Relaxed structures from a DFT study of CH3N(CH)CH adsorbed on Al/Ir-terminated IrAl(110)

They can include metastable forms and reference structures, such as a clean host or a free molecule. Learned potentials proposed many of the starting structures, and made any amorphous part.

A slab (Al32C3H5Ir32N), relaxed in rev-vdW-DF2 with the first 32 atoms held:
73
Lattice="10.4141 0 0 -3.4714 9.8185 0 0 0 25" pbc="T T F"
Ir 0.868 1.227 6
Al 3.471 1.227 6
Ir 6.075 1.227 6
Al 8.678 1.227 6
Al 0 3.682 6
Ir 2.603 3.682 6
Al 5.207 3.682 6
Ir 7.81 3.682 6
Ir -0.868 6.136 6
Al 1.736 6.136 6
Ir 4.339 6.136 6
Al 6.943 6.136 6
Al -1.736 8.591 6
Ir 0.868 8.591 6
Al 3.471 8.591 6
Ir 6.075 8.591 6
Al 0 0 8.126
Ir 2.603 0 8.126
Al 5.207 0 8.126
Ir 7.81 0 8.126
Ir -0.868 2.455 8.126
Al 1.736 2.455 8.126
Ir 4.339 2.455 8.126
Al 6.943 2.455 8.126
Al -1.736 4.909 8.126
Ir 0.868 4.909 8.126
Al 3.471 4.909 8.126
Ir 6.075 4.909 8.126
Ir -2.603 7.364 8.126
Al 0 7.364 8.126
Ir 2.603 7.364 8.126
Al 5.207 7.364 8.126
Ir 6.074 1.223 10.198
Ir 0.817 1.252 10.219
Ir 7.851 3.643 10.219
Ir 2.564 3.721 10.218
Ir -0.817 6.112 10.219
Ir 4.341 6.14 10.198
Ir 0.871 8.594 10.198
Ir 6.072 8.588 10.198
Al 3.464 1.232 10.28
Al 8.658 1.199 10.3
Al 0 3.682 10.296
Al 5.207 3.682 10.258
Al 6.95 6.131 10.28
Al 1.756 6.165 10.3
Al -1.736 8.591 10.258
Al 3.472 8.591 10.26
Ir 4.349 2.482 12.274
Ir 6.066 4.882 12.274
Ir -2.581 7.381 12.274
Ir 2.635 7.408 12.295
Ir -0.89 9.8 12.274
Ir 4.308 9.774 12.295
Al 1.801 2.408 12.424
Ir -0.843 2.488 12.446
Ir 0.845 4.875 12.445
Al 8.614 4.955 12.426
Al 5.177 0.021 12.543
Al 6.928 2.423 12.485
Al 3.487 4.941 12.485
Al 5.237 7.342 12.543
Al 0.025 7.388 12.485
Al 6.918 9.793 12.485
C -0.692 2.696 14.377
C 0.701 4.664 14.377
N 0.003 3.682 15.036
H 9.245 2.011 15.09
H 1.188 5.343 15.088
C 0.057 3.641 16.511
H 0.896 3.012 16.84
H -0.882 3.23 16.898
H 0.189 4.657 16.897

A slab (Al32C3H5Ir32N), relaxed in rev-vdW-DF2 with the first 32 atoms held:
73
Lattice="10.4141 0 0 -3.4714 9.8185 0 0 0 25" pbc="T T F"
Ir 0.868 1.227 6
Al 3.471 1.227 6
Ir 6.075 1.227 6
Al 8.678 1.227 6
Al 0 3.682 6
Ir 2.603 3.682 6
Al 5.207 3.682 6
Ir 7.81 3.682 6
Ir -0.868 6.136 6
Al 1.736 6.136 6
Ir 4.339 6.136 6
Al 6.943 6.136 6
Al -1.736 8.591 6
Ir 0.868 8.591 6
Al 3.471 8.591 6
Ir 6.075 8.591 6
Al 0 0 8.126
Ir 2.603 0 8.126
Al 5.207 0 8.126
Ir 7.81 0 8.126
Ir -0.868 2.455 8.126
Al 1.736 2.455 8.126
Ir 4.339 2.455 8.126
Al 6.943 2.455 8.126
Al -1.736 4.909 8.126
Ir 0.868 4.909 8.126
Al 3.471 4.909 8.126
Ir 6.075 4.909 8.126
Ir -2.603 7.364 8.126
Al 0 7.364 8.126
Ir 2.603 7.364 8.126
Al 5.207 7.364 8.126
Ir 0.861 1.216 10.183
Ir 6.04 1.248 10.208
Ir 2.599 3.694 10.231
Ir 7.814 3.677 10.195
Ir -0.819 6.109 10.222
Ir 4.336 6.132 10.214
Ir 0.863 8.596 10.204
Ir 6.074 8.591 10.193
Al 3.472 1.225 10.293
Al 8.662 1.219 10.258
Al -0.002 3.676 10.286
Al 5.198 3.679 10.3
Al 1.745 6.145 10.315
Al 6.966 6.149 10.257
Al -1.732 8.575 10.258
Al 3.471 8.606 10.255
Ir 6.151 4.937 12.247
Ir 7.799 0.008 12.272
Ir 9.51 2.415 12.268
Ir -2.595 7.382 12.275
Ir 2.618 7.457 12.285
Ir -0.907 9.78 12.28
Al 1.706 2.367 12.354
Ir 4.351 2.474 12.367
Ir 0.821 4.885 12.417
Al 5.184 0.058 12.524
Al 6.938 2.448 12.505
Al -1.735 4.926 12.508
Al 3.503 5.088 12.516
Al 0.007 7.355 12.529
Al 5.24 7.407 12.515
Al 6.911 9.796 12.557
C 3.68 3.723 13.991
C 1.262 4.023 14.192
N 2.43 3.587 14.689
H 4.485 3.743 14.733
H 0.433 3.793 14.869
H 2.811 1.859 15.82
C 2.485 2.897 15.985
H 1.497 2.909 16.459
H 3.213 3.404 16.632
